Relaxed point defects in RuSSe (P213)

Each is one defect in a periodic cell, named by the atoms that it adds and removes. Nearby atoms may have rearranged, and its site needn't be the most stable one. Unless it was free, the lattice is the bulk crystal's, which may come from another functional.

Se in place of one Ru atom (Ru15S16Se17, charge +2), loosely relaxed in r2SCAN:
48
Lattice="5.8035 -5.8035 -5.8035 5.8035 5.8035 -5.8035 5.8035 -5.8035 5.8035" pbc="T T T"
Se 12.331 -0.743 -9.258
Se 9.383 -2.215 -8.023
Se 13.835 -5.107 -6.484
S 12.265 -2.238 -6.459
Se 8.042 0.666 -6.471
S 6.545 3.393 -6.516
Ru 11.571 -0.053 -5.866
Ru 8.679 -2.857 -5.757
S 14.999 -6.523 -5.062
Se 10.934 -3.595 -5.13
S 9.376 -0.675 -5.144
Se 5.112 2.196 -5.11
Se 12.266 -6.476 -3.579
S 8.05 -3.574 -3.566
S 13.842 -3.574 -3.563
Se 6.487 -0.695 -3.587
Se 12.285 -0.69 -3.584
S 8.046 2.223 -3.572
Ru 8.748 -5.756 -2.954
Ru 8.75 0.055 -2.967
Ru 14.542 -5.756 -2.939
Ru 5.843 -2.951 -2.86
Ru 11.65 -2.964 -2.856
Ru 5.843 2.84 -2.852
S 5.154 0.662 -2.253
Se 9.381 -8.011 -2.23
S 5.139 -5.132 -2.244
S 10.939 -5.13 -2.238
Se 3.584 -2.213 -2.235
Se 9.385 -2.206 -2.225
S 12.292 -8.028 -0.698
Se 8.033 -5.112 -0.687
S 6.469 -2.224 -0.673
Se 2.367 0.736 -0.736
Ru 5.762 -0.051 -0.058
Se 11.558 -0.057 -0.054
Ru 8.66 -8.651 0.05
Ru 11.567 -5.859 -0.05
Ru 2.876 -2.867 0.035
Ru 8.654 -2.844 0.049
S 9.363 -6.46 0.65
Se 5.145 -3.59 0.648
S 3.57 -0.682 0.648
Se 10.886 -9.257 0.711
S 8.041 -3.569 2.227
Ru 8.748 -5.749 2.836
Ru 5.844 -2.932 2.925
S 5.098 -5.054 3.391

Se in place of one Ru atom (Ru15S16Se17, charge +4, atomic moments summing to 1.8 μB), loosely relaxed in r2SCAN:
48
Lattice="5.8035 -5.8035 -5.8035 5.8035 5.8035 -5.8035 5.8035 -5.8035 5.8035" pbc="T T T"
Se 12.337 -0.745 -9.244
Ru 8.75 0.049 -8.746
Se 9.384 -2.22 -8.029
S 10.94 0.665 -8.037
Se 13.829 -5.116 -6.485
S 6.499 -2.233 -6.494
S 12.266 -2.235 -6.454
Se 8.045 0.652 -6.467
S 6.573 3.338 -6.539
Ru 11.573 -0.053 -5.868
Ru 8.668 -2.86 -5.757
S 14.981 -6.525 -5.056
Se 10.94 -3.594 -5.13
S 9.38 -0.677 -5.145
Se 12.259 -6.475 -3.576
S 8.056 -3.572 -3.571
S 13.847 -3.577 -3.56
Se 6.491 -0.69 -3.587
Se 12.289 -0.687 -3.593
S 8.052 2.225 -3.569
Ru 8.743 -5.748 -2.967
Ru 8.758 0.05 -2.957
Ru 11.648 -8.745 -2.859
Ru 5.846 -2.964 -2.869
Ru 5.845 2.841 -2.864
Ru 11.654 -2.956 -2.84
S 5.158 0.659 -2.256
Se 9.375 -8.011 -2.231
S 10.931 -5.139 -2.236
Se 3.581 -2.212 -2.24
Se 9.38 -2.207 -2.224
Se 8.033 -5.11 -0.686
S 6.459 -2.216 -0.676
Se 2.37 0.738 -0.74
Ru 5.757 -0.05 -0.059
Ru 8.664 -8.662 0.047
Ru 11.562 -5.867 -0.049
Ru 2.869 -2.85 0.037
Ru 8.66 -2.837 0.047
Se 11.554 -0.035 -0.045
S 9.357 -6.453 0.65
Se 5.147 -3.592 0.639
Se 10.872 -9.216 0.727
Se 10.914 -3.597 0.689
S 3.578 -0.668 0.652
S 8.045 -3.567 2.23
Ru 8.738 -5.752 2.839
S 5.085 -5.048 3.368

Se in place of one Ru atom (Ru15S16Se17, charge -2), loosely relaxed in r2SCAN:
48
Lattice="5.8035 -5.8035 -5.8035 5.8035 5.8035 -5.8035 5.8035 -5.8035 5.8035" pbc="T T T"
Se 12.318 -0.731 -9.328
Ru 8.73 0.047 -8.72
Ru 11.64 -2.954 -8.63
Se 9.401 -2.201 -7.98
S 6.608 3.378 -6.576
Se 13.796 -5.062 -6.521
S 12.279 -2.22 -6.489
Se 8.007 0.696 -6.471
Ru 11.574 -0.04 -5.866
Ru 8.68 -2.851 -5.753
Se 10.904 -3.602 -5.112
S 9.386 -0.684 -5.119
S 14.968 -6.578 -4.98
Se 5.058 2.135 -5.042
Se 12.278 -6.471 -3.582
S 8.034 -3.58 -3.573
S 13.841 -3.598 -3.594
Se 6.491 -0.723 -3.596
S 8 2.22 -3.606
Ru 8.734 0.084 -2.984
Ru 11.658 -8.711 -2.89
Ru 8.749 -5.754 -2.936
Ru 11.672 -2.98 -2.872
Ru 5.843 -2.944 -2.854
Ru 2.956 0.053 -2.949
Se 9.404 -7.971 -2.197
S 5.161 -5.139 -2.226
S 10.918 -5.101 -2.218
Se 3.612 -2.19 -2.21
S 5.127 0.673 -2.228
Se 9.488 -2.103 -2.113
S 12.281 -8.018 -0.687
Se 8.02 -5.109 -0.701
S 6.488 -2.21 -0.695
Se 2.273 0.732 -0.733
Se 11.22 -0.44 -0.395
Ru 11.558 -5.868 -0.034
Ru 2.896 -2.852 0.048
Ru 5.762 -0.043 -0.047
Ru 8.661 -8.651 0.054
Ru 8.629 -2.867 0.089
Se 10.868 -9.375 0.721
S 9.384 -6.5 0.669
Se 5.14 -3.594 0.668
S 3.567 -0.658 0.651
Se 6.528 -6.525 2.165
S 8.017 -3.597 2.232
S 5.057 -4.988 3.342

Se in place of one Ru atom (Ru15S16Se17, charge +3, atomic moments summing to 0.9 μB), loosely relaxed in r2SCAN:
48
Lattice="5.8035 -5.8035 -5.8035 5.8035 5.8035 -5.8035 5.8035 -5.8035 5.8035" pbc="T T T"
Se 12.341 -0.749 -9.239
Ru 8.748 0.051 -8.746
Se 9.382 -2.215 -8.026
Se 13.834 -5.11 -6.478
S 6.488 -2.218 -6.485
S 12.263 -2.237 -6.454
Se 8.044 0.666 -6.47
S 6.55 3.398 -6.52
Ru 11.573 -0.049 -5.872
Ru 8.676 -2.859 -5.757
S 14.994 -6.528 -5.058
Se 10.934 -3.595 -5.128
S 9.376 -0.679 -5.147
Se 12.26 -6.484 -3.575
S 8.049 -3.568 -3.571
S 13.845 -3.574 -3.564
Se 6.486 -0.691 -3.587
Se 12.292 -0.698 -3.593
S 8.047 2.226 -3.57
Ru 8.742 -5.75 -2.965
Ru 8.756 0.051 -2.955
Ru 5.846 -2.952 -2.858
Ru 11.652 -2.965 -2.854
Ru 5.843 2.844 -2.861
S 5.158 0.663 -2.252
Se 9.381 -8.013 -2.231
S 5.134 -5.128 -2.239
S 10.938 -5.137 -2.235
Se 3.581 -2.214 -2.235
Se 9.385 -2.211 -2.225
Se 8.034 -5.108 -0.686
S 6.466 -2.22 -0.673
Se 2.367 0.738 -0.74
Ru 11.567 -5.856 -0.051
Ru 5.758 -0.051 -0.055
Ru 8.659 -8.653 0.043
Ru 2.875 -2.862 0.039
Ru 8.655 -2.838 0.046
Se 11.563 -0.057 -0.049
S 9.363 -6.458 0.647
Se 5.146 -3.586 0.643
S 3.569 -0.677 0.645
Se 10.882 -9.259 0.715
Se 10.917 -3.603 0.686
S 8.047 -3.571 2.228
Ru 8.741 -5.754 2.833
Ru 5.847 -2.954 2.944
S 5.083 -5.05 3.361

Se in place of one Ru atom (Ru15S16Se17, charge +5, atomic moments summing to 0.9 μB), loosely relaxed in r2SCAN:
48
Lattice="5.8035 -5.8035 -5.8035 5.8035 5.8035 -5.8035 5.8035 -5.8035 5.8035" pbc="T T T"
Se 12.344 -0.752 -9.226
Ru 8.764 0.047 -8.753
Se 9.386 -2.225 -8.031
Se 13.827 -5.113 -6.485
S 6.492 -2.227 -6.489
Se 8.043 0.65 -6.467
S 6.577 3.342 -6.542
S 12.265 -2.238 -6.449
Ru 11.573 -0.054 -5.872
Ru 8.656 -2.865 -5.755
Ru 14.464 -2.858 -5.755
S 9.379 -0.682 -5.151
Se 10.939 -3.595 -5.127
Se 5.118 2.208 -5.118
S 14.96 -6.532 -5.049
Se 12.252 -6.477 -3.573
S 8.055 -3.569 -3.569
S 13.849 -3.577 -3.558
Se 6.491 -0.688 -3.589
Se 12.292 -0.697 -3.599
S 8.055 2.228 -3.57
Ru 8.736 -5.747 -2.971
Ru 5.849 -2.964 -2.868
Ru 8.766 0.048 -2.949
Ru 5.849 2.845 -2.866
Ru 11.654 -2.957 -2.841
S 5.163 0.66 -2.257
Se 9.37 -8.015 -2.228
S 5.137 -5.134 -2.227
S 10.929 -5.143 -2.232
Se 3.58 -2.212 -2.243
Se 9.383 -2.209 -2.227
Se 8.033 -5.108 -0.68
S 6.457 -2.213 -0.677
Se 2.385 0.742 -0.746
Ru 11.561 -5.867 -0.051
Ru 5.753 -0.049 -0.059
Ru 2.872 -2.849 0.035
Ru 8.668 -2.828 0.046
Se 11.568 -0.03 -0.043
Se 5.148 -3.59 0.632
Se 10.87 -9.218 0.728
S 9.359 -6.451 0.65
S 3.58 -0.672 0.658
S 8.045 -3.565 2.232
Ru 8.729 -5.752 2.839
Ru 5.839 -2.952 2.951
S 5.075 -5.039 3.341

S in place of one Ru atom (Ru15S17Se16, charge +2), loosely relaxed in r2SCAN:
48
Lattice="5.8035 -5.8035 -5.8035 5.8035 5.8035 -5.8035 5.8035 -5.8035 5.8035" pbc="T T T"
Se 12.324 -0.738 -9.287
Se 9.382 -2.217 -8.024
Se 13.843 -5.114 -6.479
S 12.267 -2.237 -6.46
Se 8.04 0.667 -6.475
S 6.54 3.427 -6.51
Ru 11.572 -0.053 -5.868
Ru 8.672 -2.861 -5.757
S 15.028 -6.519 -5.068
Se 10.934 -3.595 -5.129
S 9.377 -0.675 -5.145
Se 5.116 2.202 -5.117
Se 12.266 -6.479 -3.581
S 8.048 -3.574 -3.567
S 13.843 -3.574 -3.562
Se 6.487 -0.696 -3.589
Se 12.279 -0.683 -3.576
S 8.047 2.223 -3.572
Ru 8.744 -5.755 -2.96
Ru 8.753 0.054 -2.962
Ru 14.547 -5.758 -2.945
Ru 5.843 -2.957 -2.864
Ru 11.65 -2.957 -2.852
Ru 5.844 2.844 -2.859
S 5.154 0.663 -2.252
Se 9.379 -8.012 -2.231
S 5.143 -5.136 -2.249
S 10.938 -5.13 -2.237
Se 3.582 -2.213 -2.237
Se 9.387 -2.205 -2.225
S 12.289 -8.034 -0.696
Se 8.033 -5.111 -0.687
S 6.467 -2.223 -0.674
Se 2.34 0.73 -0.731
Ru 11.566 -5.861 -0.051
Ru 5.761 -0.051 -0.057
Ru 2.87 -2.862 0.033
Ru 8.661 -2.839 0.047
S 11.569 -0.045 -0.033
Ru 8.665 -8.659 0.05
Se 5.142 -3.593 0.648
S 3.563 -0.676 0.644
Se 10.89 -9.289 0.706
S 9.364 -6.462 0.651
S 8.042 -3.568 2.227
Ru 8.743 -5.747 2.839
Ru 5.843 -2.938 2.93
S 5.103 -5.061 3.423

S in place of one Ru atom (Ru15S17Se16, charge +4, atomic moments summing to 1.8 μB), loosely relaxed in r2SCAN:
48
Lattice="5.8035 -5.8035 -5.8035 5.8035 5.8035 -5.8035 5.8035 -5.8035 5.8035" pbc="T T T"
Se 12.331 -0.739 -9.27
Ru 8.752 0.047 -8.748
Se 9.383 -2.222 -8.03
S 10.941 0.662 -8.042
Se 13.837 -5.125 -6.478
S 6.498 -2.237 -6.492
S 12.268 -2.234 -6.456
Se 8.043 0.652 -6.469
S 6.57 3.357 -6.539
Ru 11.573 -0.053 -5.871
Ru 8.663 -2.864 -5.757
S 15.011 -6.519 -5.061
Se 10.94 -3.596 -5.132
S 9.381 -0.678 -5.146
Se 12.259 -6.477 -3.579
S 8.056 -3.571 -3.571
S 13.848 -3.579 -3.559
Se 6.492 -0.69 -3.588
Se 12.284 -0.682 -3.585
S 8.053 2.226 -3.569
Ru 8.737 -5.748 -2.973
Ru 8.763 0.049 -2.951
Ru 11.647 -8.749 -2.854
Ru 5.845 -2.969 -2.875
Ru 5.845 2.848 -2.873
Ru 11.652 -2.952 -2.837
S 5.157 0.662 -2.255
Se 9.373 -8.013 -2.231
S 10.93 -5.141 -2.235
Se 3.58 -2.212 -2.242
Se 9.382 -2.206 -2.222
Se 8.032 -5.111 -0.687
S 6.458 -2.215 -0.677
Se 2.339 0.731 -0.733
Ru 5.756 -0.051 -0.06
Ru 8.669 -8.67 0.049
Ru 11.561 -5.87 -0.049
Ru 2.864 -2.847 0.035
Ru 8.666 -2.835 0.047
S 11.566 -0.009 -0.017
Se 5.145 -3.594 0.638
S 3.571 -0.663 0.646
Se 10.874 -9.241 0.724
S 9.358 -6.455 0.651
Se 10.917 -3.594 0.682
S 8.045 -3.566 2.23
Ru 8.734 -5.751 2.843
S 5.089 -5.051 3.389

S in place of one Ru atom (Ru15S17Se16, charge -2), loosely relaxed in r2SCAN:
48
Lattice="5.8035 -5.8035 -5.8035 5.8035 5.8035 -5.8035 5.8035 -5.8035 5.8035" pbc="T T T"
Se 12.283 -0.688 -9.355
Ru 11.647 -2.945 -8.612
Se 9.391 -2.195 -7.991
Se 8.075 -5.055 -6.502
Se 13.838 -5.101 -6.481
S 12.28 -2.21 -6.47
Se 8.012 0.697 -6.467
Ru 8.692 -2.825 -5.756
Ru 11.565 -0.02 -5.848
S 9.358 -6.431 -5.161
Se 10.92 -3.575 -5.128
S 9.377 -0.659 -5.127
S 15.011 -6.553 -5.01
Se 5.043 2.095 -5.021
Se 12.277 -6.459 -3.576
S 8.037 -3.567 -3.563
S 13.847 -3.581 -3.584
Se 6.476 -0.713 -3.584
S 8.012 2.243 -3.575
Ru 8.732 0.084 -2.979
Ru 8.74 -5.745 -2.925
Ru 14.518 -5.742 -2.92
Ru 11.667 -2.995 -2.88
Ru 5.84 -2.937 -2.857
Ru 2.951 0.06 -2.942
Se 9.39 -7.979 -2.218
S 5.159 -5.141 -2.22
S 10.929 -5.11 -2.225
Se 3.601 -2.194 -2.216
S 5.138 0.674 -2.221
Se 9.458 -2.146 -2.149
S 12.365 -2.37 -0.784
S 12.267 -8.036 -0.677
Se 8.022 -5.114 -0.685
S 6.477 -2.206 -0.69
S 11.355 -0.727 -0.522
Ru 11.554 -5.892 -0.028
Ru 5.761 -0.029 -0.047
Ru 8.674 -8.656 0.056
Ru 8.628 -2.871 0.08
Ru 2.856 -2.835 0.052
Se 10.914 -9.448 0.685
S 9.368 -6.506 0.673
Se 5.128 -3.563 0.658
Se 6.481 -6.462 2.213
S 8.027 -3.58 2.241
Ru 5.86 -2.896 2.897
S 5.071 -4.972 3.37

S in place of one Ru atom (Ru15S17Se16, charge +3, atomic moments summing to 0.9 μB), loosely relaxed in r2SCAN:
48
Lattice="5.8035 -5.8035 -5.8035 5.8035 5.8035 -5.8035 5.8035 -5.8035 5.8035" pbc="T T T"
Se 12.337 -0.745 -9.259
Ru 8.751 0.049 -8.75
Se 9.38 -2.217 -8.028
Se 13.842 -5.118 -6.47
S 6.485 -2.223 -6.482
S 12.265 -2.237 -6.454
Se 8.041 0.667 -6.472
S 6.545 3.431 -6.514
Ru 11.574 -0.051 -5.874
Ru 8.67 -2.864 -5.758
S 15.024 -6.522 -5.064
Se 10.933 -3.596 -5.127
S 9.377 -0.68 -5.149
Se 12.26 -6.486 -3.579
S 8.048 -3.566 -3.572
S 13.845 -3.574 -3.563
Se 6.485 -0.69 -3.588
Se 12.286 -0.695 -3.586
S 8.048 2.227 -3.571
Ru 8.736 -5.749 -2.973
Ru 5.845 -2.957 -2.862
Ru 11.652 -2.962 -2.851
Ru 8.76 0.049 -2.949
Ru 5.843 2.851 -2.87
S 5.157 0.666 -2.25
Se 9.378 -8.015 -2.232
S 5.135 -5.13 -2.243
S 10.937 -5.139 -2.233
Se 3.58 -2.215 -2.237
Se 9.389 -2.211 -2.222
Se 8.034 -5.108 -0.687
S 6.466 -2.218 -0.673
Se 2.337 0.731 -0.733
Ru 11.566 -5.858 -0.05
Ru 5.756 -0.05 -0.056
Ru 8.665 -8.66 0.045
Ru 2.872 -2.861 0.036
Ru 8.661 -2.836 0.046
S 11.579 -0.041 -0.026
S 9.364 -6.461 0.649
Se 5.145 -3.587 0.641
S 3.563 -0.675 0.638
Se 10.886 -9.292 0.711
Se 10.921 -3.597 0.677
S 8.048 -3.57 2.229
Ru 8.735 -5.752 2.838
Ru 5.846 -2.958 2.951
S 5.085 -5.052 3.377

S in place of one Ru atom (Ru15S17Se16, charge +5, atomic moments summing to 0.9 μB), loosely relaxed in r2SCAN:
48
Lattice="5.8035 -5.8035 -5.8035 5.8035 5.8035 -5.8035 5.8035 -5.8035 5.8035" pbc="T T T"
Se 12.327 -0.734 -9.274
Ru 8.745 0.05 -8.744
Se 9.383 -2.223 -8.034
S 10.941 0.654 -8.039
S 6.604 3.256 -6.568
Se 13.835 -5.128 -6.474
S 6.51 -2.247 -6.503
S 12.268 -2.231 -6.454
Se 8.052 0.634 -6.464
Ru 11.574 -0.054 -5.866
S 17.346 -5.758 -5.824
Ru 8.654 -2.863 -5.762
Ru 14.475 -2.87 -5.754
S 9.387 -6.453 -5.148
S 15.001 -6.515 -5.057
Se 10.944 -3.595 -5.137
S 9.388 -0.678 -5.135
Se 12.256 -6.474 -3.58
S 8.059 -3.574 -3.574
S 13.853 -3.578 -3.561
Se 6.493 -0.693 -3.59
S 8.054 2.227 -3.562
Ru 8.737 -5.749 -2.976
Ru 5.845 -2.975 -2.879
Ru 8.765 0.05 -2.946
Ru 5.847 2.847 -2.874
Ru 11.644 -8.747 -2.85
Ru 11.659 -2.947 -2.823
S 5.16 0.66 -2.258
Se 9.369 -8.011 -2.232
S 10.923 -5.147 -2.241
Se 3.581 -2.207 -2.243
Se 9.376 -2.207 -2.22
Se 8.031 -5.112 -0.688
S 6.454 -2.21 -0.678
Se 2.332 0.733 -0.74
Ru 11.561 -5.888 -0.051
Ru 5.754 -0.05 -0.061
Ru 2.854 -2.829 0.04
Ru 8.669 -2.838 0.046
S 9.357 -6.453 0.65
Se 5.146 -3.595 0.634
Se 10.869 -9.212 0.732
Se 10.917 -3.584 0.686
Se 6.487 -6.477 2.221
S 8.046 -3.564 2.232
Ru 8.736 -5.749 2.842
S 5.081 -5.045 3.392

S in place of one Ru atom (Ru15S17Se16, charge -1, atomic moments summing to 0.7 μB), loosely relaxed in r2SCAN:
48
Lattice="5.8035 -5.8035 -5.8035 5.8035 5.8035 -5.8035 5.8035 -5.8035 5.8035" pbc="T T T"
Se 12.301 -0.715 -9.342
Ru 8.72 0.065 -8.72
Ru 11.646 -2.955 -8.628
Se 9.386 -2.198 -7.993
Se 8.085 -5.059 -6.508
Se 13.844 -5.108 -6.472
S 12.271 -2.218 -6.462
Se 8.023 0.692 -6.46
Ru 11.564 -0.028 -5.856
Ru 8.694 -2.829 -5.75
S 9.357 -6.433 -5.165
Se 10.924 -3.581 -5.129
S 9.374 -0.665 -5.128
S 14.989 -6.555 -5.007
Se 5.056 2.138 -5.041
Se 12.272 -6.461 -3.573
S 8.04 -3.571 -3.566
S 13.853 -3.573 -3.573
Se 6.474 -0.705 -3.582
S 8.023 2.24 -3.568
Ru 2.955 0.059 -2.951
Ru 8.735 0.082 -2.971
Ru 8.747 -5.746 -2.929
Ru 11.673 -2.972 -2.878
Ru 5.844 -2.942 -2.862
Se 9.386 -7.988 -2.222
S 5.16 -5.144 -2.245
S 10.93 -5.111 -2.23
Se 3.599 -2.2 -2.224
Se 9.444 -2.153 -2.158
S 5.142 0.667 -2.227
S 12.358 -2.374 -0.763
S 12.261 -8.036 -0.659
Se 8.023 -5.117 -0.688
S 6.47 -2.211 -0.688
S 11.332 -0.67 -0.476
Ru 11.551 -5.864 -0.031
Ru 5.762 -0.035 -0.046
Ru 8.673 -8.652 0.055
Ru 8.626 -2.872 0.081
Ru 2.851 -2.84 0.051
Se 10.92 -9.414 0.671
S 9.361 -6.493 0.664
Se 5.131 -3.567 0.652
Se 6.484 -6.467 2.207
S 8.03 -3.578 2.244
Ru 5.853 -2.914 2.909
S 5.073 -5.001 3.366
